Relaxed surfaces of Rb2BaTa2O7 (I4/mmm)

Miller indices refer to the conventional cell with roughly a = 4.0 Å, c = 22.2 Å. A slab's termination, or an adsorbate's site, needn't be the most stable one. Unless it was free, the lattice is the bulk crystal's, which may come from another functional.

A (001) slab (1 Ba, 7 O, 2 Rb and 2 Ta atoms), relaxed in LDA:
12
Lattice="3.9841 0 0 0 3.9841 0 0 0 24.4865" pbc="T T F"
Rb 0 0 7.958
O 1.992 1.992 8.278
Ta 1.992 1.992 10.114
O 1.992 0 10.277
O 0 1.992 10.277
Ba 0 0 12.243
O 1.992 1.992 12.243
O 1.992 0 14.209
O 0 1.992 14.209
Ta 1.992 1.992 14.373
O 1.992 1.992 16.208
Rb 0 0 16.529
